Relaxed structures from a DFT study of the Si-terminated fluorite CoSi2(111) / 14.7 O atoms per nm² / Si-terminated fluorite CoSi2(111) junction

They can include metastable forms and reference structures, such as a clean host or a free molecule. Learned potentials proposed many of the starting structures, and made any amorphous part.

The stack (Co43O9Si86), relaxed in r2SCAN under constraints:
138
Lattice="6.5102 0 0 -3.2551 9.3966 0 0 0 42" pbc="T T F"
Si 2.17 0 6.5
Si 5.425 1.879 6.5
Si 2.17 3.759 6.5
Si -1.085 5.638 6.5
Si 2.17 7.517 6.5
Co 0 0 7.267
Co 3.255 1.879 7.267
Co 0 3.759 7.267
Co 3.255 5.638 7.267
Co 0 7.517 7.267
Si 4.34 0 8.034
Si 1.085 1.879 8.034
Si 4.34 3.759 8.034
Si 1.085 5.638 8.034
Si -2.17 7.517 8.034
Si 0 0 9.569
Si 3.255 1.879 9.569
Si 0 3.759 9.569
Si 3.255 5.638 9.569
Si 0 7.517 9.569
Co 4.34 0 10.336
Co 1.085 1.879 10.336
Co 4.34 3.759 10.336
Co 1.085 5.638 10.336
Co -2.17 7.517 10.336
Si 2.17 0 11.103
Si 5.425 1.879 11.103
Si 2.17 3.759 11.103
Si -1.085 5.638 11.103
Si 2.17 7.517 11.103
Si 4.341 0.011 12.641
Si 4.335 3.761 12.642
Si 1.089 5.63 12.627
Si -2.157 7.529 12.634
Si 1.08 1.891 12.658
Co 2.179 0.02 13.427
Co 5.408 1.891 13.428
Co 2.175 3.763 13.428
Co -1.08 5.639 13.391
Co 2.18 7.511 13.368
Si -0.001 0.013 14.144
Si -0.002 7.529 14.14
Si 3.244 1.889 14.232
Si 0.011 3.756 14.193
Si 3.267 5.628 14.189
Si -1.07 5.691 15.622
Si 2.119 7.473 15.561
Si 2.158 0.021 15.736
Si 5.438 1.914 15.726
Si 2.19 3.795 15.719
Co 3.233 9.34 16.405
Co 0.013 3.8 16.49
Co 3.287 5.677 16.528
Co -0.009 7.516 16.468
Co 3.225 1.882 16.555
Si 4.356 0.018 17.069
Si 0.998 1.833 17.172
Si 4.397 3.882 17.21
Si 1.175 5.547 17.347
Si -2.156 7.553 17.263
Co 2.111 7.561 17.81
Co -0.954 5.738 18.035
O 3.633 2.881 18.334
O 0.844 1.511 18.806
Si 0.138 7.503 18.818
O 4.897 1.159 19.814
Si -0.048 0.817 19.939
Si 4.066 2.555 19.871
O -0.467 8.532 19.956
Si -0.553 5.066 20.351
O -2.972 8.69 20.366
O 4.879 3.788 20.478
O 0.901 4.178 20.475
O 2.747 2.326 20.737
Si -1.581 8.17 21.154
O 0.387 1.657 21.327
Si 1.46 3.01 21.47
Co -0.782 6.499 22.281
Si 3.604 6.571 23.046
Si 0.493 8.55 23.034
Si 0.367 1.065 23.07
Si 0.379 4.812 23.202
Si 3.707 2.902 23.326
Co -1.738 8.57 23.509
Co 1.5 2.979 23.701
Co 1.484 6.684 23.742
Co 4.751 1.013 23.83
Co 4.738 4.784 23.896
Si 2.547 1.011 24.502
Si 2.62 8.527 24.515
Si -0.649 2.894 24.591
Si 2.572 4.825 24.606
Si -0.692 6.742 24.611
Si -1.767 8.552 26.015
Si 4.751 1.015 26.1
Si 1.496 2.906 26.078
Si 4.738 4.776 26.144
Si 1.49 6.671 26.065
Co 2.562 1.012 26.81
Co -0.688 6.683 26.844
Co 2.601 8.532 26.815
Co -0.666 2.891 26.864
Co 2.559 4.789 26.868
Si 0.409 1.01 27.605
Si 3.654 2.891 27.596
Si 0.395 4.796 27.611
Si 3.658 6.666 27.619
Si 0.419 8.551 27.605
Si 2.571 1.029 29.144
Si -0.684 2.908 29.144
Si 2.571 4.788 29.144
Si -0.684 6.667 29.144
Si 2.571 8.546 29.144
Co 0.401 1.029 29.911
Co 3.656 2.908 29.911
Co 0.401 4.788 29.911
Co 3.656 6.667 29.911
Co 0.401 8.546 29.911
Si 4.741 1.029 30.679
Si 1.486 2.908 30.679
Si 4.741 4.788 30.679
Si 1.486 6.667 30.679
Si -1.769 8.546 30.679
Si 0.401 1.029 32.213
Si 3.656 2.908 32.213
Si 0.401 4.788 32.213
Si 3.656 6.667 32.213
Si 0.401 8.546 32.213
Co 4.741 1.029 32.98
Co 1.486 2.908 32.98
Co 4.741 4.788 32.98
Co 1.486 6.667 32.98
Co -1.769 8.546 32.98
Si 2.571 1.029 33.748
Si -0.684 2.908 33.748
Si 2.571 4.788 33.748
Si -0.684 6.667 33.748
Si 2.571 8.546 33.748

The stack (Co43O9Si86), relaxed in r2SCAN under constraints:
138
Lattice="6.5102 0 0 -3.2551 9.3966 0 0 0 42" pbc="T T F"
Si 2.17 0 6.5
Si 5.425 1.879 6.5
Si 2.17 3.759 6.5
Si -1.085 5.638 6.5
Si 2.17 7.517 6.5
Co 0 0 7.267
Co 3.255 1.879 7.267
Co 0 3.759 7.267
Co 3.255 5.638 7.267
Co 0 7.517 7.267
Si 4.34 0 8.034
Si 1.085 1.879 8.034
Si 4.34 3.759 8.034
Si 1.085 5.638 8.034
Si -2.17 7.517 8.034
Si 0 0 9.569
Si 3.255 1.879 9.569
Si 0 3.759 9.569
Si 3.255 5.638 9.569
Si 0 7.517 9.569
Co 4.34 0 10.336
Co 1.085 1.879 10.336
Co 4.34 3.759 10.336
Co 1.085 5.638 10.336
Co -2.17 7.517 10.336
Si 2.17 0 11.103
Si 5.425 1.879 11.103
Si 2.17 3.759 11.103
Si -1.085 5.638 11.103
Si 2.17 7.517 11.103
Si 1.056 1.882 12.628
Si 4.334 3.802 12.628
Si 1.097 5.645 12.559
Si -2.157 7.511 12.554
Si 1.066 9.37 12.626
Co 5.34 1.905 13.403
Co 2.13 3.761 13.426
Co -1.025 5.689 13.486
Co 2.227 7.467 13.493
Co -1.118 9.377 13.461
Si 6.438 0.075 14.018
Si 3.324 5.54 14.137
Si 3.234 1.868 14.215
Si -0.051 3.7 14.168
Si 0.068 7.61 14.173
Co 1.091 5.649 14.924
Co -2.161 7.486 14.948
Si 5.424 1.937 15.733
Si 2.295 3.666 15.685
Si 2.271 0.095 15.788
Si -1.087 5.608 15.873
Si 2.068 7.534 15.883
Co 0.061 0.03 16.211
Co 0.167 3.844 16.5
Co 3.214 5.588 16.458
Co -0.145 7.561 16.555
Co 3.333 1.918 16.741
Si 1.068 1.875 16.987
Si 4.458 0.009 17.215
Si 4.539 3.804 17.26
Si -2.351 7.511 17.311
Si 1.641 4.876 17.994
Si -0.161 7.026 18.739
O 1.822 9.281 18.758
Si 3.184 2.373 18.901
O 4.546 3.464 19.092
O -1.245 5.886 19.198
O 1.297 6.162 19.178
Si 3.161 8.478 19.246
O 2.015 3.611 19.342
O 0.878 0.179 19.949
O -0.226 8.118 19.946
O 3.111 1.381 20.171
Si -1.527 4.701 20.277
O 0.003 4.283 20.748
Si 2.416 6.762 20.694
Si -0.914 9.396 20.713
Si 1.592 4.031 21.028
Co 3.424 5.137 21.751
Si 1.001 1.53 22.626
Si 4.387 3.262 22.642
Si -2.101 7.06 22.568
Si 1.13 8.921 22.576
Co 2.137 6.979 23.049
Co -1.099 9.033 22.954
Co 2.12 3.387 23.128
Co 5.397 1.387 23.251
Co -1.066 5.206 23.316
Si 3.247 8.896 23.935
Si 3.206 1.467 23.96
Si -0.009 3.327 24.041
Si 0.012 7.1 23.957
Si 3.269 5.198 24.061
Si -1.07 8.957 25.427
Si 5.443 1.429 25.525
Si 2.173 3.32 25.501
Si 2.18 7.059 25.466
Si -1.058 5.195 25.557
Co 3.251 1.427 26.239
Co 0.021 7.105 26.248
Co 3.285 8.925 26.225
Co 0.018 3.304 26.307
Co 3.267 5.195 26.28
Si 1.094 1.407 27.029
Si 4.339 3.302 27.033
Si 1.09 5.213 27.041
Si -2.148 7.072 27.034
Si 1.112 8.967 27.026
Si 3.265 1.438 28.568
Si 0.01 3.317 28.568
Si 3.265 5.196 28.568
Si 0.01 7.076 28.568
Si 3.265 8.955 28.568
Co 1.095 1.438 29.335
Co 4.35 3.317 29.335
Co 1.095 5.196 29.335
Co -2.16 7.076 29.335
Co 1.095 8.955 29.335
Si 5.435 1.438 30.102
Si 2.18 3.317 30.102
Si -1.075 5.196 30.102
Si 2.18 7.076 30.102
Si -1.075 8.955 30.102
Si 1.095 1.438 31.637
Si 4.35 3.317 31.637
Si 1.095 5.196 31.637
Si -2.16 7.076 31.637
Si 1.095 8.955 31.637
Co 5.435 1.438 32.404
Co 2.18 3.317 32.404
Co -1.075 5.196 32.404
Co 2.18 7.076 32.404
Co -1.075 8.955 32.404
Si 3.265 1.438 33.171
Si 0.01 3.317 33.171
Si 3.265 5.196 33.171
Si 0.01 7.076 33.171
Si 3.265 8.955 33.171

The stack (Co42O9Si84), relaxed in r2SCAN under constraints:
135
Lattice="6.5102 0 0 -3.2551 9.3966 0 0 0 42" pbc="T T F"
Si 2.17 0 6.5
Si 5.425 1.879 6.5
Si 2.17 3.759 6.5
Si -1.085 5.638 6.5
Si 2.17 7.517 6.5
Co 0 0 7.267
Co 3.255 1.879 7.267
Co 0 3.759 7.267
Co 3.255 5.638 7.267
Co 0 7.517 7.267
Si 4.34 0 8.034
Si 1.085 1.879 8.034
Si 4.34 3.759 8.034
Si 1.085 5.638 8.034
Si -2.17 7.517 8.034
Si 0 0 9.569
Si 3.255 1.879 9.569
Si 0 3.759 9.569
Si 3.255 5.638 9.569
Si 0 7.517 9.569
Co 4.34 0 10.336
Co 1.085 1.879 10.336
Co 4.34 3.759 10.336
Co 1.085 5.638 10.336
Co -2.17 7.517 10.336
Si 2.17 0 11.103
Si 5.425 1.879 11.103
Si 2.17 3.759 11.103
Si -1.085 5.638 11.103
Si 2.17 7.517 11.103
Si 1.114 1.879 12.536
Si 4.345 3.771 12.638
Si 1.073 5.607 12.64
Si -2.176 7.522 12.636
Si 1.091 9.393 12.631
Co 2.159 0.042 13.441
Co 5.524 1.897 13.438
Co 2.155 3.714 13.436
Co -1.108 5.658 13.44
Co 2.127 7.474 13.41
Si 3.37 1.882 14.029
Si 3.21 9.306 14.079
Si -0.027 3.862 14.194
Si 3.24 5.63 14.174
Si -0.02 7.505 14.208
Co 1.066 1.916 14.898
Si 2.272 3.824 15.743
Si 2.171 7.529 15.736
Si -1.036 9.236 15.723
Si 5.382 1.941 15.813
Si -1.056 5.571 15.798
Co 3.211 1.846 16.246
Co 0.018 0.064 16.308
Co 0.087 3.769 16.501
Co 3.308 5.661 16.467
Co -0.04 7.465 16.533
Si 4.36 0.074 17.093
Si 1.279 1.599 17.223
Si 1.204 5.673 17.167
Si 4.301 3.692 17.278
Si -2.317 7.646 17.335
O 0.782 2.751 18.325
O 0.626 6.655 18.423
O 0.963 9.255 18.717
O 4.394 3.413 18.927
Si 0.853 7.866 19.565
O -1.857 5.779 19.77
Si -2.419 7.335 19.837
Si 0.795 2.512 19.926
O 0.008 1.166 20.275
Si 4.678 4.252 20.304
O -0.772 7.971 20.261
O 2.302 2.421 20.466
O -0.036 3.858 20.482
Co 2.21 7.727 21.277
Si 6.285 0.402 21.747
Si 2.944 2.191 22.008
Si -0.125 7.802 21.955
Si 3.04 5.893 22.117
Si -0.081 4.032 22.288
Co 4.17 4.057 22.516
Co 4.208 0.27 22.647
Co 0.919 5.956 22.844
Co -2.36 7.876 22.761
Co 0.875 2.1 23.149
Si 2.113 0.24 23.424
Si 5.154 2.173 23.357
Si -1.264 5.997 23.441
Si 2.063 4.051 23.54
Si 2 7.83 23.608
Si 4.259 0.344 24.977
Si 4.285 4.102 24.951
Si -2.232 7.864 25.039
Si 1.031 5.982 25.097
Si 1.118 2.284 25.294
Co 5.414 2.221 25.667
Co 2.121 0.347 25.773
Co 2.178 4.142 25.833
Co -1.154 5.968 25.762
Co 2.108 7.902 25.82
Si -0.056 0.352 26.588
Si 3.274 2.222 26.563
Si -0.054 4.124 26.562
Si 3.213 6.029 26.573
Si -0.067 7.861 26.562
Si 2.129 0.363 28.097
Si 5.384 2.242 28.097
Si 2.129 4.121 28.097
Si -1.127 6.001 28.097
Si 2.129 7.88 28.097
Co -0.041 0.363 28.864
Co 3.214 2.242 28.864
Co -0.042 4.122 28.864
Co 3.214 6.001 28.864
Co -0.042 7.88 28.864
Si 4.299 0.363 29.632
Si 1.044 2.242 29.632
Si 4.299 4.121 29.632
Si 1.044 6.001 29.632
Si -2.212 7.88 29.632
Si -0.041 0.363 31.166
Si 3.214 2.242 31.166
Si -0.041 4.121 31.166
Si 3.214 6.001 31.166
Si -0.042 7.88 31.166
Co 4.299 0.363 31.933
Co 1.044 2.242 31.933
Co 4.299 4.122 31.933
Co 1.044 6.001 31.933
Co -2.212 7.88 31.933
Si 2.129 0.363 32.7
Si 5.384 2.242 32.7
Si 2.129 4.121 32.7
Si -1.127 6.001 32.7
Si 2.129 7.88 32.7

The stack (Co43O9Si86), relaxed in r2SCAN under constraints:
138
Lattice="6.5102 0 0 -3.2551 9.3966 0 0 0 42" pbc="T T F"
Si 2.17 0 6.5
Si 5.425 1.879 6.5
Si 2.17 3.759 6.5
Si -1.085 5.638 6.5
Si 2.17 7.517 6.5
Co 0 0 7.267
Co 3.255 1.879 7.267
Co 0 3.759 7.267
Co 3.255 5.638 7.267
Co 0 7.517 7.267
Si 4.34 0 8.034
Si 1.085 1.879 8.034
Si 4.34 3.759 8.034
Si 1.085 5.638 8.034
Si -2.17 7.517 8.034
Si 0 0 9.569
Si 3.255 1.879 9.569
Si 0 3.759 9.569
Si 3.255 5.638 9.569
Si 0 7.517 9.569
Co 4.34 0 10.336
Co 1.085 1.879 10.336
Co 4.34 3.759 10.336
Co 1.085 5.638 10.336
Co -2.17 7.517 10.336
Si 2.17 0 11.103
Si 5.425 1.879 11.103
Si 2.17 3.759 11.103
Si -1.085 5.638 11.103
Si 2.17 7.517 11.103
Si 1.092 1.877 12.53
Si 4.337 3.76 12.627
Si 1.098 5.637 12.636
Si -2.182 7.543 12.636
Si 1.086 9.393 12.639
Co 2.137 0.041 13.43
Co -1.11 5.674 13.402
Co 5.502 1.868 13.457
Co 2.156 3.704 13.453
Co 2.154 7.507 13.453
Si 3.351 1.872 14.031
Si -0.035 3.846 14.026
Si 3.244 5.634 14.127
Si -0.011 7.534 14.138
Si 3.223 9.327 14.191
Co 1.072 1.853 14.882
Si -1.033 9.342 15.742
Si 5.389 1.923 15.842
Si 2.255 3.897 15.806
Si -1.019 5.688 15.759
Si 2.234 7.62 15.807
Co 0.056 3.78 16.233
Co 3.208 1.875 16.253
Co 3.326 5.752 16.384
Co 0.072 7.55 16.419
Co 0.109 0.176 16.648
Si 4.373 3.792 17.076
Si -2.064 7.549 17.143
Si 4.35 0.051 17.155
Si 1.122 5.676 17.237
Si 1.175 2.051 17.29
O 4.235 3.504 18.673
O 1.212 2.704 18.782
O 1.162 5.662 18.907
Si 3.298 9.152 18.851
O 1.567 9.112 19.017
O 2.885 1.016 19.753
O -1.837 5.784 19.774
Si 4.285 4.198 20.141
O 0.433 0.789 20.24
Si 1.716 2.099 20.213
Si -2.248 7.308 20.178
Si 1.723 5.627 20.435
O -0.577 7.917 20.423
Si 0.567 9.26 20.412
O -0.788 3.616 20.714
Co 2.468 3.796 21.48
Co 2.461 7.486 21.48
Si 0.149 0.202 21.971
Si 0.069 3.778 22.12
Si 0.015 7.533 22.155
Si 3.449 1.96 22.403
Si 3.421 5.697 22.454
Co 4.462 0.023 22.568
Co 1.144 5.688 22.731
Co 1.242 1.985 22.888
Co -2.078 7.624 22.972
Co 4.425 3.844 23.127
Si 2.309 0.073 23.645
Si 5.604 1.929 23.663
Si -0.932 5.714 23.726
Si 2.216 3.857 23.807
Si 2.226 7.598 23.753
Si 4.485 0.087 25.139
Si 1.227 1.949 25.221
Si 1.212 5.728 25.208
Si -2.004 7.607 25.245
Si 4.509 3.841 25.334
Co 2.349 0.088 25.942
Co 5.575 1.923 25.96
Co 2.306 3.855 26
Co -0.917 5.736 26
Co 2.304 7.613 25.956
Si 0.169 0.069 26.756
Si 3.401 1.963 26.765
Si 0.138 3.82 26.766
Si 3.403 5.74 26.768
Si 0.153 7.62 26.768
Si 2.317 0.086 28.29
Si 5.572 1.966 28.29
Si 2.317 3.845 28.29
Si -0.938 5.724 28.29
Si 2.317 7.604 28.29
Co 0.147 0.086 29.057
Co 3.402 1.966 29.057
Co 0.147 3.845 29.057
Co 3.402 5.724 29.057
Co 0.147 7.604 29.057
Si 4.487 0.086 29.824
Si 1.232 1.966 29.824
Si 4.487 3.845 29.824
Si 1.232 5.724 29.824
Si -2.023 7.604 29.824
Si 0.147 0.086 31.359
Si 3.402 1.966 31.359
Si 0.147 3.845 31.359
Si 3.402 5.724 31.359
Si 0.147 7.604 31.359
Co 4.487 0.086 32.126
Co 1.232 1.966 32.126
Co 4.487 3.845 32.126
Co 1.232 5.724 32.126
Co -2.023 7.604 32.126
Si 2.317 0.086 32.893
Si 5.572 1.966 32.893
Si 2.317 3.845 32.893
Si -0.938 5.724 32.893
Si 2.317 7.604 32.893

The stack (Co42O9Si84), relaxed in r2SCAN under constraints:
135
Lattice="6.5102 0 0 -3.2551 9.3966 0 0 0 42" pbc="T T F"
Si 2.17 0 6.5
Si 5.425 1.879 6.5
Si 2.17 3.759 6.5
Si -1.085 5.638 6.5
Si 2.17 7.517 6.5
Co 0 0 7.267
Co 3.255 1.879 7.267
Co 0 3.759 7.267
Co 3.255 5.638 7.267
Co 0 7.517 7.267
Si 4.34 0 8.034
Si 1.085 1.879 8.034
Si 4.34 3.759 8.034
Si 1.085 5.638 8.034
Si -2.17 7.517 8.034
Si 0 0 9.569
Si 3.255 1.879 9.569
Si 0 3.759 9.569
Si 3.255 5.638 9.569
Si 0 7.517 9.569
Co 4.34 0 10.336
Co 1.085 1.879 10.336
Co 4.34 3.759 10.336
Co 1.085 5.638 10.336
Co -2.17 7.517 10.336
Si 2.17 0 11.103
Si 5.425 1.879 11.103
Si 2.17 3.759 11.103
Si -1.085 5.638 11.103
Si 2.17 7.517 11.103
Si 4.316 0.01 12.629
Si 1.086 1.871 12.633
Si 4.349 3.747 12.634
Si 1.102 5.643 12.64
Si -2.157 7.528 12.639
Co 5.43 1.868 13.404
Co 2.171 3.734 13.407
Co -1.064 5.639 13.399
Co 2.178 7.549 13.402
Co 2.155 0.01 13.456
Si 3.263 5.63 14.079
Si 0.012 0.009 14.227
Si 3.248 1.88 14.215
Si 0.008 3.763 14.181
Si -0.002 7.527 14.176
Si 5.436 1.867 15.604
Si 2.166 7.599 15.643
Si 2.156 3.747 15.701
Si -1.064 5.635 15.68
Si 2.162 0.039 15.755
Co 3.236 5.682 16.302
Co -0.03 3.776 16.501
Co 0.042 7.556 16.497
Co 3.236 1.901 16.551
Co 6.504 0.009 16.719
Si -2.153 7.459 16.975
Si 1.081 5.608 17.053
Si 1.1 1.947 17.246
Si 4.306 0.026 17.349
Si 4.261 3.89 17.271
Co 5.365 1.983 17.856
Co 2.177 7.399 18.054
O 3.8 4.455 18.985
Si -2.88 8.889 19.1
O -1.288 8.464 19.197
Si 0.137 7.605 19.296
Si 4.681 3.07 19.633
Si 2.751 5.768 19.559
O -0.364 6.073 19.644
O 0.194 0.389 20.471
O 3.556 2.407 20.609
O 1.698 4.891 20.563
O -0.687 3.671 20.692
O 3.685 6.446 20.719
O 0.759 8.212 20.692
Si 0.073 5.154 20.943
Si 0.524 0.566 22.105
Si 3.511 2.467 22.253
Si 3.749 6.325 22.344
Si 0.592 8.141 22.309
Co -0.681 2.727 22.736
Co 2.301 4.417 22.813
Co -0.502 6.011 22.974
Co 2.675 0.559 23.137
Co 2.776 8.221 23.287
Si 4.898 0.768 23.385
Si 1.411 2.432 23.529
Si -1.53 7.996 23.545
Si 4.493 4.359 23.566
Si 1.591 6.367 23.625
Si 5.597 2.505 25.058
Si 2.297 4.315 25.112
Si -1.001 6.19 25.248
Si 2.216 0.588 25.279
Si 2.214 8.048 25.381
Co 4.433 0.61 25.709
Co -2.121 8.088 25.837
Co 1.195 2.468 25.873
Co 4.431 4.303 25.862
Co 1.159 6.157 25.886
Si 0.071 0.609 26.663
Si 3.372 2.45 26.666
Si 0.087 4.301 26.676
Si 3.354 6.166 26.68
Si 0.07 8.099 26.669
Si 4.437 0.566 28.185
Si 1.182 2.446 28.185
Si 4.437 4.325 28.185
Si 1.182 6.204 28.185
Si -2.073 8.084 28.185
Co 0.097 0.566 28.952
Co 3.352 2.446 28.952
Co 0.097 4.325 28.952
Co 3.352 6.204 28.952
Co 0.097 8.084 28.952
Si 2.267 0.566 29.72
Si 5.522 2.446 29.72
Si 2.267 4.325 29.72
Si -0.988 6.204 29.72
Si 2.267 8.084 29.72
Si 0.097 0.566 31.254
Si 3.352 2.446 31.254
Si 0.097 4.325 31.254
Si 3.352 6.204 31.254
Si 0.097 8.084 31.254
Co 2.267 0.566 32.021
Co 5.522 2.446 32.021
Co 2.267 4.325 32.021
Co -0.988 6.204 32.021
Co 2.267 8.084 32.021
Si 4.437 0.566 32.789
Si 1.182 2.446 32.789
Si 4.437 4.325 32.789
Si 1.182 6.204 32.789
Si -2.073 8.084 32.789

The stack (Co43O9Si86), relaxed in r2SCAN under constraints:
138
Lattice="6.5102 0 0 -3.2551 9.3966 0 0 0 42" pbc="T T F"
Si 2.17 0 6.5
Si 5.425 1.879 6.5
Si 2.17 3.759 6.5
Si -1.085 5.638 6.5
Si 2.17 7.517 6.5
Co 0 0 7.267
Co 3.255 1.879 7.267
Co 0 3.759 7.267
Co 3.255 5.638 7.267
Co 0 7.517 7.267
Si 4.34 0 8.034
Si 1.085 1.879 8.034
Si 4.34 3.759 8.034
Si 1.085 5.638 8.034
Si -2.17 7.517 8.034
Si 0 0 9.569
Si 3.255 1.879 9.569
Si 0 3.759 9.569
Si 3.255 5.638 9.569
Si 0 7.517 9.569
Co 4.34 0 10.336
Co 1.085 1.879 10.336
Co 4.34 3.759 10.336
Co 1.085 5.638 10.336
Co -2.17 7.517 10.336
Si 2.17 0 11.103
Si 5.425 1.879 11.103
Si 2.17 3.759 11.103
Si -1.085 5.638 11.103
Si 2.17 7.517 11.103
Si 1.111 1.847 12.522
Si 4.336 3.783 12.62
Si 1.097 5.657 12.639
Si 1.073 9.371 12.637
Si -2.155 7.518 12.651
Co 5.479 1.859 13.385
Co 2.179 3.714 13.401
Co 2.174 7.502 13.443
Co 2.145 0.016 13.479
Co -1.101 5.67 13.526
Si -0.011 3.802 13.916
Si 3.337 1.869 14.038
Si 3.216 5.635 14.221
Si 0.034 7.534 14.227
Si 3.217 9.34 14.163
Co 1.035 1.936 14.81
Si 5.251 1.946 15.721
Si 2.133 3.845 15.734
Si 2.303 7.665 15.827
Si -1.11 9.192 15.814
Si -1.258 5.834 15.868
Co -0.131 3.85 16.138
Co 3.049 1.826 16.265
Co 0.059 0.336 16.51
Co 3.109 5.635 16.611
Co 0.152 7.514 16.595
Si 4.344 0.106 17.128
Si 4.225 3.694 17.083
Si 0.979 5.502 17.205
Si 0.92 2.23 17.338
Co -2.163 7.63 17.342
Si -3.141 9.109 18.626
O 4.39 3.342 18.671
Si 3.265 6.373 18.735
Si -0.665 6.888 18.794
O 1.069 2.618 18.928
O 1.666 9.266 18.936
O 0.512 5.586 18.983
O -1.839 5.782 19.629
O 2.914 1.023 19.696
O 0.562 0.369 20.144
Si 4.379 4.092 20.106
O -0.142 7.832 20.142
Si 1.665 1.925 20.29
Si 1.725 5.552 20.284
Si 0.706 9.365 20.33
O -0.662 3.693 20.675
Co 2.621 3.853 21.397
Si 0.275 0.061 21.917
Si 0.105 7.525 22.002
Si 0.185 3.816 22.08
Si 3.574 1.992 22.266
Si 3.554 5.766 22.305
Co 4.559 0.044 22.448
Co 1.346 1.993 22.62
Co 1.285 5.716 22.551
Co -1.962 7.62 22.87
Co 4.552 3.851 23.014
Si 2.395 0.091 23.486
Si 5.727 1.914 23.503
Si 2.348 7.631 23.473
Si -0.809 5.733 23.578
Si 2.34 3.874 23.664
Si 4.592 0.091 24.961
Si 1.343 1.968 25.036
Si 1.331 5.75 25.03
Si -1.904 7.621 25.119
Si 4.62 3.852 25.202
Co 2.45 0.116 25.786
Co 5.696 1.93 25.796
Co 2.415 3.866 25.849
Co 2.404 7.627 25.772
Co -0.798 5.745 25.854
Si 0.271 0.075 26.587
Si 3.52 1.972 26.603
Si 0.253 3.828 26.609
Si 3.507 5.759 26.596
Si 0.262 7.644 26.595
Si 2.424 0.098 28.127
Si 5.679 1.977 28.127
Si 2.424 3.857 28.127
Si -0.831 5.736 28.127
Si 2.424 7.615 28.127
Co 0.254 0.098 28.894
Co 3.509 1.977 28.894
Co 0.254 3.857 28.894
Co 3.509 5.736 28.894
Co 0.254 7.615 28.894
Si 4.594 0.098 29.662
Si 1.339 1.977 29.662
Si 4.594 3.857 29.662
Si 1.339 5.736 29.662
Si -1.916 7.615 29.662
Si 0.254 0.098 31.196
Si 3.509 1.977 31.196
Si 0.254 3.857 31.196
Si 3.509 5.736 31.196
Si 0.254 7.615 31.196
Co 4.594 0.098 31.963
Co 1.339 1.977 31.963
Co 4.594 3.857 31.963
Co 1.339 5.736 31.963
Co -1.916 7.615 31.963
Si 2.424 0.098 32.731
Si 5.679 1.977 32.731
Si 2.424 3.857 32.731
Si -0.831 5.736 32.731
Si 2.424 7.615 32.731

The stack (Co41O9Si82), relaxed in r2SCAN under constraints:
132
Lattice="6.5102 0 0 -3.2551 9.3966 0 0 0 42" pbc="T T F"
Si 2.17 0 6.5
Si 5.425 1.879 6.5
Si 2.17 3.759 6.5
Si -1.085 5.638 6.5
Si 2.17 7.517 6.5
Co 0 0 7.267
Co 3.255 1.879 7.267
Co 0 3.759 7.267
Co 3.255 5.638 7.267
Co 0 7.517 7.267
Si 4.34 0 8.034
Si 1.085 1.879 8.034
Si 4.34 3.759 8.034
Si 1.085 5.638 8.034
Si -2.17 7.517 8.034
Si 0 0 9.569
Si 3.255 1.879 9.569
Si 0 3.759 9.569
Si 3.255 5.638 9.569
Si 0 7.517 9.569
Co 4.34 0 10.336
Co 1.085 1.879 10.336
Co 4.34 3.759 10.336
Co 1.085 5.638 10.336
Co -2.17 7.517 10.336
Si 2.17 0 11.103
Si 5.425 1.879 11.103
Si 2.17 3.759 11.103
Si -1.085 5.638 11.103
Si 2.17 7.517 11.103
Si 1.059 1.897 12.645
Si 4.335 3.777 12.628
Si 1.114 5.612 12.555
Si -2.158 7.528 12.554
Si 1.088 9.395 12.617
Co 5.349 1.882 13.426
Co 2.233 7.463 13.438
Co 2.126 0.019 13.458
Co 2.179 3.764 13.478
Co -1.041 5.676 13.46
Si 0.07 7.593 13.96
Si 6.439 0.07 14.168
Si -0.055 3.691 14.159
Si 3.328 5.578 14.186
Si 3.223 1.879 14.28
Co 1.119 5.596 14.897
Co -2.197 7.53 14.91
Si 2.217 0.043 15.805
Si 5.384 1.886 15.763
Si 2.269 3.78 15.79
Si -1.091 5.649 15.809
Si 2.153 7.549 15.783
Co -0.01 7.528 16.199
Co -0.001 0.024 16.526
Co 0.06 3.756 16.488
Si 1.071 1.885 16.944
Co 3.302 1.947 16.859
Si 4.398 3.903 17.189
Si 1.056 9.32 17.211
Si 0.275 7.126 18.339
O 4.062 4.923 18.444
Si 0.724 4.33 18.539
O 1.312 5.869 18.651
Si 0.173 0.019 18.774
O 0.831 8.638 18.754
Si 2.861 1.816 19.154
O 1.911 3.405 19.383
O 1.766 0.365 19.46
O 5.946 1.333 19.486
O -0.853 6.834 19.533
O 3.144 8.019 19.589
O -0.415 4.301 19.797
Si -1.72 5.419 19.844
Si 2.406 3.765 21.048
Si 5.607 1.71 21.069
Si 2.59 7.517 21.069
Si -1.126 9.368 21.15
Co 3.393 1.801 21.497
Co 0.117 7.364 21.573
Co 0.132 3.845 21.698
Co 3.631 5.534 21.72
Co 0.122 0.019 22.285
Si 1.137 9.242 22.255
Si 1.264 1.982 22.373
Si 1.428 5.607 22.385
Si 4.518 3.583 22.45
Si -1.956 7.435 22.548
Si 3.508 1.713 23.886
Si 0.285 7.356 23.904
Si 0.248 3.626 23.979
Si 3.541 5.465 24.026
Si -2.873 9.117 24.365
Co 1.422 9.233 24.576
Co 1.349 1.7 24.666
Co 4.589 3.543 24.742
Co 1.356 5.486 24.708
Co -1.806 7.278 24.82
Si 5.698 1.715 25.518
Si 2.422 3.582 25.489
Si -0.78 5.394 25.523
Si 2.441 7.307 25.53
Si -0.696 9.234 25.518
Si 1.388 1.693 27.042
Si 4.643 3.572 27.042
Si 1.388 5.451 27.042
Si -1.867 7.331 27.042
Si 1.388 9.21 27.042
Co 5.728 1.693 27.809
Co 2.473 3.572 27.809
Co -0.782 5.451 27.809
Co 2.473 7.331 27.809
Co -0.782 9.21 27.809
Si 3.558 1.693 28.576
Si 0.303 3.572 28.576
Si 3.558 5.451 28.576
Si 0.303 7.331 28.576
Si -2.952 9.21 28.576
Si 5.728 1.693 30.111
Si 2.473 3.572 30.111
Si -0.782 5.451 30.111
Si 2.473 7.331 30.111
Si -0.782 9.21 30.111
Co 3.558 1.693 30.878
Co 0.303 3.572 30.878
Co 3.558 5.451 30.878
Co 0.303 7.331 30.878
Co -2.952 9.21 30.878
Si 1.388 1.693 31.645
Si 4.643 3.572 31.645
Si 1.388 5.451 31.645
Si -1.867 7.331 31.645
Si 1.388 9.21 31.645
